Relaxed surfaces of CuGeAlSiAs4 (I-4)

Miller indices refer to the conventional cell with roughly a = 5.6 Å, c = 11.0 Å. A slab's termination, or an adsorbate's site, needn't be the most stable one. Unless it was free, the lattice is the bulk crystal's, which may come from another functional.

A (001) slab (6 Al, 24 As, 6 Cu, 6 Ge and 6 Si atoms), relaxed in r2SCAN with the first 20 atoms held:
48
Lattice="5.5883 0 0 0 11.1766 0 0 0 30.7355" pbc="T T F"
Cu 0 0 12.602
Ge 2.794 2.794 12.602
Cu 0 5.588 12.602
Ge 2.794 8.382 12.602
As 4.27 1.401 13.963
As 1.318 4.188 13.963
As 4.27 6.989 13.963
As 1.318 9.776 13.963
Al 2.794 0 15.368
Si 0 2.794 15.368
Al 2.794 5.588 15.368
Si 0 8.382 15.368
As 1.394 1.476 16.773
As 4.195 4.112 16.773
As 1.394 7.064 16.773
As 4.195 9.701 16.773
Ge 0 0 18.134
Cu 2.794 2.794 18.134
Ge 0 5.588 18.134
Cu 2.794 8.382 18.134
Ge 0.432 0.772 7.615
Cu 1.867 2.61 7.794
As 4.656 6.404 8.327
As 1.099 4.768 8.444
As 1.397 9.842 8.356
As 3.888 1.496 8.463
Al 0.008 8.287 9.741
Al 0.046 2.876 9.781
Si 2.887 5.623 9.84
Si 2.735 11.114 9.856
As 1.374 1.326 11.248
As 1.454 6.921 11.247
As 4.221 9.807 11.201
As 4.188 4.245 11.268
As 4.166 1.427 19.429
As 1.401 4.176 19.502
As 4.074 6.913 19.537
As 1.492 9.799 19.5
Si 2.828 0.113 20.844
Al 0.018 8.329 20.903
Al 5.495 2.818 20.967
Si 2.76 5.457 20.978
As 1.798 1.763 22.239
As 4.28 9.939 22.239
As 3.605 3.678 22.441
As 1.427 6.889 22.415
Ge 2.176 9.067 23.134
Cu 0.699 10.927 23.078

A (001) slab (3 Al, 12 As, 3 Cu, 3 Ge and 3 Si atoms), relaxed in r2SCAN with the first 8 atoms held:
24
Lattice="5.5883 0 0 0 5.5883 0 0 0 29.3748" pbc="T T F"
Cu 0 0 12.602
Ge 2.794 2.794 12.602
As 1.401 1.318 13.963
As 4.188 4.27 13.963
Si 2.794 0 15.368
Al 0 2.794 15.368
As 4.112 1.394 16.773
As 1.476 4.195 16.773
Ge 0.769 4.972 7.167
Cu 2.445 3.305 7.634
As 1.327 1.439 8.387
As 4.375 4.26 8.436
Al 2.818 0.019 9.804
Si 5.553 2.753 9.846
As 1.323 4.183 11.208
As 4.255 1.383 11.268
Cu 2.794 2.794 18.054
Ge 5.587 0 18.231
As 1.498 1.566 19.527
As 4.087 4.024 19.528
Si 5.587 2.795 20.95
Al 2.792 0.001 21.023
As 4.739 0.962 22.346
As 0.843 4.63 22.346

A (110) slab (3 Al, 12 As, 3 Cu, 3 Ge and 3 Si atoms), relaxed in r2SCAN with the first 8 atoms held:
24
Lattice="6.7982 0 0 -2.2045 6.4308 0 0 0 24.1303" pbc="T T F"
As 0.01 2.355 11.022
Cu 0 0 11.08
Ge 2.297 3.215 11.08
As 2.369 5.657 11.138
As -1.063 5.687 13.002
Si 3.399 0 13.056
As 3.37 2.377 13.109
Al -1.102 3.215 13.056
As 2.206 5.74 6.855
As -0.064 2.539 7.08
Ge 6.447 0.197 7.634
Cu 1.986 3.561 7.673
Al 1.28 6.383 9.015
As 3.466 2.442 9.083
Si -1.067 3.207 9.074
As -1.058 5.582 9.174
Ge -0.027 0.094 15.016
As 2.311 5.547 14.965
As 0.145 2.539 15.106
Cu 2.659 3.102 15.312
Si 5.121 3.384 16.366
Al 3.043 0.352 16.474
As -1.312 5.636 17.108
As 3.398 2.478 17.571

A (103) slab (8 Al, 32 As, 8 Cu, 8 Ge and 8 Si atoms), relaxed in r2SCAN with the first 22 atoms held:
64
Lattice="10.4247 0 0 2.9957 10.7676 0 0 0 26.4522" pbc="T T F"
As 4.464 0.212 11.277
As 5.962 5.596 11.277
Cu 7.369 3.75 11.687
Cu 8.867 9.134 11.687
As 9.57 4.506 12.051
As 11.068 9.89 12.051
Si 11.083 2.717 12.457
Si 12.581 8.101 12.457
As 2.838 3.557 12.903
As 4.336 8.941 12.903
Ge 4.373 1.684 13.226
Ge 5.871 7.067 13.226
As 6.611 2.593 13.594
As 8.109 7.977 13.594
Al 8.088 0.65 13.996
Al 9.585 6.034 13.996
As 10.395 1.462 14.356
As 11.893 6.846 14.356
Cu 2.875 5.001 14.765
Cu 4.373 10.384 14.765
As 3.579 0.373 15.129
As 5.077 5.756 15.129
As 5.076 0.274 7.476
As 5.99 5.038 7.736
Ge 2.634 0.252 7.845
As 10.447 4.324 8.02
As 11.827 9.934 7.967
Al 8.085 3.879 8.471
Al 9.533 9.343 8.462
Cu 1.584 2.474 8.61
As 4.028 3.568 8.798
As 5.057 8.767 8.839
Cu 2.757 8.343 8.982
Si 6.479 6.821 9.325
Si 5.183 1.571 9.415
As 8.723 7.516 9.82
As 7.371 2.167 9.98
Ge 10.374 5.671 10.031
Ge 8.927 0.314 10.061
As 0.744 1.324 10.517
As 2.158 6.702 10.507
Al 3.671 4.791 10.907
Al 5.158 10.13 10.908
Si 6.544 3.974 15.534
Si 8.09 9.329 15.509
As 8.71 4.85 16.013
As 10.252 10.218 16.013
Ge 10.073 2.865 16.331
Ge 11.795 8.275 16.357
As 1.974 3.562 16.463
As 3.72 8.965 16.623
Al 3.659 1.91 17.046
Al 5.349 7.124 17.151
Cu 9.289 6.556 17.497
As 7.58 8.196 17.526
As 5.719 3.135 17.606
Si 2.521 5.36 17.702
Si 0.835 0.084 17.896
Cu 7.033 0.877 17.873
As 9.45 1.515 18.267
As 11.405 6.987 18.381
As 4.66 5.235 18.695
Ge 7.975 10.376 18.71
As 2.783 0.753 19.037

A (102) slab (6 Al, 24 As, 6 Cu, 6 Ge and 6 Si atoms), relaxed in r2SCAN with the first 16 atoms held:
48
Lattice="5.5883 0 0 0 15.7264 0 0 0 24.0794" pbc="T T F"
As 4.112 1.868 11.028
Al 0 3.852 11.041
As 4.188 5.889 11.001
Cu 0 7.783 11.041
As 4.27 9.736 11.023
Si 0 11.715 11.041
Ge 0 15.647 11.041
As 4.195 13.64 11.112
Si 2.794 1.866 13.007
Ge 2.794 5.798 13.007
As 1.318 7.745 12.993
Al 2.794 9.729 13.007
As 1.394 11.767 12.967
Cu 2.794 13.661 13.007
As 1.476 15.613 12.988
As 1.401 3.791 13.078
As 4.171 1.846 6.649
As 4.003 9.804 6.878
As 3.991 13.843 6.869
As 3.98 5.783 7.07
Ge 5.173 3.745 7.646
Cu 5.04 11.838 7.555
Al 5.188 7.879 7.695
Si 5.072 15.688 7.651
Cu 3.072 1.89 8.847
As 1.413 0.064 9.028
Ge 2.868 9.839 8.99
As 1.28 11.74 9.034
Al 2.822 13.674 8.998
As 1.524 3.751 9.098
Si 2.752 5.827 9.093
As 1.476 7.792 9.198
As 4.202 2.034 14.904
As 4.271 13.621 14.857
As 4.326 5.726 14.979
Ge 0.033 11.562 15.003
Al 5.562 15.692 14.959
Si 0.046 7.755 15.057
As 4.147 9.626 15.071
Cu 0.291 3.822 15.202
Si 2.431 13.643 16.183
Ge 2.305 2.001 16.413
Al 2.322 5.774 16.455
Cu 2.316 9.691 16.506
As 1.351 11.783 17.024
As 1.337 15.568 17.022
As 1.103 7.746 17.106
As 1.279 3.809 17.452

A (211) slab (5 Al, 20 As, 5 Cu, 5 Ge and 5 Si atoms), relaxed in r2SCAN with the first 15 atoms held:
40
Lattice="6.7982 0 0 -0.0923 10.4243 0 0 0 26.0503" pbc="T T F"
As 2.277 2.215 10.966
Si 3.307 8.177 11.336
As 1.049 8.845 11.667
Ge 2.205 4.453 11.945
As 6.716 5.227 12.325
Al 1.102 0.729 12.555
As 5.575 1.525 12.823
Cu 6.706 7.428 13.164
As 4.481 8.166 13.404
Si 5.604 3.704 13.774
As 3.346 4.372 14.105
Ge 4.409 10.404 14.383
As 2.215 0.753 14.763
Al 3.307 6.68 14.993
As 0.981 7.475 15.261
As 2.197 3.745 7.419
As 0.962 0.105 7.83
Ge 4.085 2.37 7.809
As 6.618 6.778 8.2
Al 3.32 0.103 8.341
Cu 1.817 5.707 8.682
Si 1.098 2.263 8.857
As 5.748 3.082 9.326
Ge 0.079 8.809 9.418
Al 5.757 5.44 10.027
As 4.612 9.617 10.023
As 3.35 6.004 10.402
Cu 4.507 1.514 10.65
Cu 2.463 2.939 15.843
As 0.052 3.643 15.853
Si 1.072 9.554 16.356
As 5.503 10.379 16.588
Ge -0.031 5.928 16.788
Al 5.015 2.365 16.88
As 4.533 6.763 17.178
Cu 3.875 9.001 17.574
Si 3.075 5.16 17.972
As 3.1 2.899 18.246
As 1.777 8.955 18.557
As 1.278 6.433 18.831

A (116) slab (7 Al, 28 As, 7 Cu, 7 Ge and 7 Si atoms), relaxed in r2SCAN with the first 20 atoms held:
56
Lattice="7.903 0 0 0 13.0817 0 0 0 25.9243" pbc="T T F"
Cu 0 5.92 11.708
Ge 3.952 5.92 11.708
Al 1.976 12.461 11.708
Si 5.927 12.461 11.708
As 2.029 1.817 12.121
As 0.058 8.238 12.128
As 3.893 8.334 12.083
As 5.874 1.711 12.17
Ge 0 2.339 13.379
Cu 3.952 2.339 13.379
Si 1.976 8.88 13.379
Al 5.927 8.88 13.379
As 4.01 4.657 13.799
As 7.845 4.753 13.754
As 1.923 11.212 13.841
As 5.98 11.318 13.792
Al 1.976 5.299 15.05
Si 5.927 5.299 15.05
Cu 0 11.84 15.05
Ge 3.952 11.84 15.05
As 4.005 5.025 7.373
As 7.831 5.125 7.392
Al 1.981 6.28 8.372
As 2.027 8.784 8.439
Ge 4.829 0.421 8.513
As 0.161 2.84 8.541
Si 5.896 6.146 8.467
As 5.843 8.576 8.501
As 3.866 2.824 8.761
Cu 7.176 0.627 8.977
Ge 0.021 9.208 9.812
Cu 3.947 9.324 9.839
Al 6.039 2.905 10.028
Si 1.928 3.109 10.112
As 7.829 11.828 10.344
As 4.027 11.926 10.355
As 5.998 5.291 10.628
As 1.911 5.358 10.626
As 3.929 1.228 15.366
As 5.941 7.617 15.495
As 1.854 7.731 15.462
As 0.082 1.12 15.642
Cu 3.903 7.913 16.579
Al 5.842 1.836 16.799
Si 2.122 1.85 16.769
Ge 7.855 7.761 17.026
As 3.855 10.296 17.065
As 5.897 4.325 17.22
As 7.67 10.49 17.247
As 2.059 4.231 17.317
Cu 0.045 5.37 17.63
Al 1.87 11.678 17.618
Ge 3.938 5.757 17.731
Si 5.677 11.533 17.845
As 2.588 0.63 18.801
As 5.124 0.484 18.853

A (101) slab (6 Al, 24 As, 6 Cu, 6 Ge and 6 Si atoms), relaxed in r2SCAN with the first 24 atoms held:
48
Lattice="6.7982 0 0 -2.2045 10.1889 0 0 0 29.7881" pbc="T T F"
Cu 4.501 1.036 11.495
Cu 0 6.13 11.495
As 3.428 3.056 12.058
As -1.073 8.15 12.058
Al 1.102 2.568 12.742
Al 3.399 7.662 12.742
As -0.01 4.689 13.359
As 2.287 9.783 13.359
Ge 4.501 4.101 13.989
Ge 0 9.195 13.989
As 1.063 1.049 14.693
As 3.36 6.144 14.693
Si 5.604 0.539 15.236
Si 1.102 5.633 15.236
As 4.429 2.514 15.846
As -0.072 7.609 15.846
Cu 2.205 2.071 16.483
Cu 4.501 7.166 16.483
As 1.131 4.091 17.046
As 3.428 9.186 17.046
Al 5.604 3.604 17.73
Al 1.102 8.698 17.73
As 2.194 0.63 18.347
As 4.491 5.724 18.347
As 1.482 6.479 7.402
As 2.183 4.197 8.219
As 4.71 8.811 8.333
Al -0.651 6.852 8.536
Ge 0.09 3.106 9.029
Ge 2.41 8.114 9.072
As 3.441 0.064 9.515
As 5.547 4.943 9.827
Si -0.942 9.701 10.227
Si 3.27 4.667 10.321
As -0.023 1.448 10.851
As 2.22 6.633 10.973
Ge 2.18 5.116 18.976
Ge 4.545 10.177 19.044
As 0.996 7.158 19.626
As 5.517 2.055 19.652
Si -1.25 6.761 20.32
Si 3.306 1.274 20.359
As 2.137 3.371 20.804
Cu 2.571 8.236 20.839
Cu -0.25 3.596 21.118
As 4.737 8.853 21.078
Al 4.235 4.369 21.309
As -0.895 5.581 22.35
